Relaxed structures from a DFT study of interstitial H in amorphous In-Ga-Zn oxide (In:Ga:Zn = 3:2:1)

They can include metastable forms and reference structures, such as a clean host or a free molecule. Learned potentials proposed many of the starting structures, and made any amorphous part.

A periodic cell (Ga24HIn36O102Zn12, charge -1), relaxed in HSE06:
175
Lattice="13.0886 0 0 0 13.0886 0 0 0 13.0886" pbc="T T T"
O 2.847 0.65 0.007
O 5.241 2.989 0.04
O 8.306 9.962 0.074
O 3.003 10.781 0.22
O 3.718 5.374 0.323
Ga 7.546 8.322 0.429
O 10.645 0.386 0.484
In 12.579 7.324 0.522
O 3.183 8.114 0.534
O 10.745 8.329 0.847
O 0.139 1.167 0.894
O 5.476 10.35 1.112
In 7.165 11.559 1.097
O 11.618 5.476 1.153
O 0.449 9.149 1.225
Ga 1.88 1.539 1.302
Ga 8.456 2.872 1.33
O 10.266 3.169 1.333
O 8 4.733 1.274
Zn 4.626 6.886 1.308
O 5.669 0.107 1.391
In 3.745 12.262 1.463
In 4.291 3.864 1.663
In 0.738 4.726 1.723
Zn 11.598 1.839 1.756
O 2.208 3.284 1.817
O 11.003 10.899 1.819
O 7.772 7.636 2.163
Zn 2.12 8.371 2.172
O 5.495 5.503 2.315
Zn 10.246 12.566 2.332
O 0.871 6.664 2.477
O 2.742 0.604 2.619
Ga 7.244 5.852 2.616
In 9.832 8.13 2.735
O 8.398 12.016 2.653
In 10.628 4.533 2.831
In 12.648 10.157 2.847
Zn 6.071 1.276 2.947
O 7.814 2.17 2.878
Zn 5.004 9.67 2.903
O 12.533 3.688 3.046
O 4.061 8.008 3.124
O 11.416 0.698 3.323
O 3.794 11.171 3.292
O 4.77 2.705 3.375
O 9.898 6.236 3.54
O 1.271 9.113 3.796
O 0.545 11.775 3.765
O 11.267 9.05 3.96
O 6.352 10.464 4.103
Ga 12.945 0.307 4.219
In 3.143 1.55 4.424
O 7.309 5.264 4.359
Ga 7.773 12.082 4.396
O 6.118 13.049 4.378
O 1.026 1.764 4.457
O 9.817 3.476 4.539
In 0.848 7.075 4.51
Ga 8.458 2.183 4.666
Ga 0.241 3.404 4.674
In 2.212 10.796 4.717
Ga 4.07 7.343 4.844
O 8.792 8.289 4.814
O 1.265 4.91 4.873
O 4.096 5.483 4.87
Ga 4.913 11.695 4.907
O 8.928 0.409 5.008
In 5.612 4.007 4.973
In 8.825 6.24 5.383
O 3.298 12.762 5.406
O 6.843 2.426 5.536
In 7.03 9.126 5.484
In 10.279 9.613 5.681
O 8.5 10.884 5.701
O 2.484 7.517 5.785
O 5.644 7.562 5.755
O 4.062 10.228 5.785
O 3.566 3.017 5.873
Ga 2.795 4.71 5.894
O 12.474 0.253 6.038
O 12.388 3.266 6.246
Ga 10.603 3.677 6.243
O 12.853 7.462 6.191
O 10.452 5.506 6.447
In 10.416 0.287 6.486
Zn 5.999 0.978 6.539
O 1.019 10.467 6.477
O 11.139 11.209 6.631
O 6.044 12.097 6.794
O 9.588 2.315 6.879
O 5.853 4.639 7.06
Ga 12.882 11.707 7.114
Ga 6.096 6.459 7.204
O 7.889 6.797 7.206
Ga 11.502 6.838 7.258
In 1.268 8.587 7.26
O 10.373 8.326 7.435
Zn 3.014 12.55 7.355
In 0.369 1.775 7.544
O 6.813 9.483 7.532
Zn 5.039 10.338 7.456
O 2.448 5.161 7.649
In 7.847 11.415 7.74
O 4.273 0.917 7.771
O 1.163 12.767 7.907
O 9.223 12.958 8.168
O 6.653 1.701 8.403
In 2.995 2.481 8.404
O 11.674 1.145 8.464
Ga 6.139 3.533 8.536
Zn 0.743 4.815 8.533
In 8.7 1.93 8.73
O 12.204 5.888 8.653
In 8.264 8.26 8.661
O 2.737 8.495 8.747
O 5.351 6.979 8.778
O 12.876 8.551 8.816
O 3.941 11.278 8.76
H 11.269 4.756 8.969
In 3.317 6.467 9.013
O 9.14 10.192 9.009
O 12.243 11.44 9.038
In 11.154 9.653 9.066
O 7.842 3.867 9.23
O 10.597 4.036 9.21
In 5.321 13.069 9.299
O 0.413 3.185 9.457
O 4.554 3.625 9.463
O 6.882 11.814 9.577
In 10.716 12.723 9.749
O 9.291 6.733 9.828
Ga 3.208 9.949 9.849
Ga 9.136 4.911 9.934
O 2.397 0.858 9.987
In 0.904 12.504 9.987
In 11.7 2.433 10.231
O 1.493 5.851 10.198
In 12.93 7.13 10.299
O 9.759 1.437 10.486
O 7.378 8.752 10.532
O 1.751 10.739 10.634
In 5.781 7.48 10.898
O 12.468 0.483 11.034
O 3.989 6.351 10.964
In 7.978 10.772 10.994
O 4.929 0.927 11.085
O 10.774 9.02 11.11
O 4.379 9.276 11.109
Zn 0.989 4.021 11.343
O 9.868 11.7 11.405
Ga 3.179 1.465 11.5
O 6.473 5.428 11.506
Ga 9.921 7.44 11.454
O 2.746 3.249 11.605
In 4.592 4.339 11.607
O 11.483 6.433 11.723
O 9.401 4.588 11.793
O 0.792 8.081 11.926
O 12.226 3.463 11.959
Zn 9.177 0.528 12.249
In 2.412 6.644 12.277
O 7.405 12.478 12.344
Ga 11.122 4.726 12.611
Ga 7.89 5.309 12.608
O 8.561 7.058 12.622
In 1.188 10.092 12.561
O 12.608 11.314 12.592
In 6.156 1.159 12.7
Ga 12.306 0.02 12.831
O 8.015 2.003 12.922
O 0.813 5.512 12.921
In 10.691 10.293 12.93
O 5.803 7.961 13.05
Ga 4.349 9.474 12.963
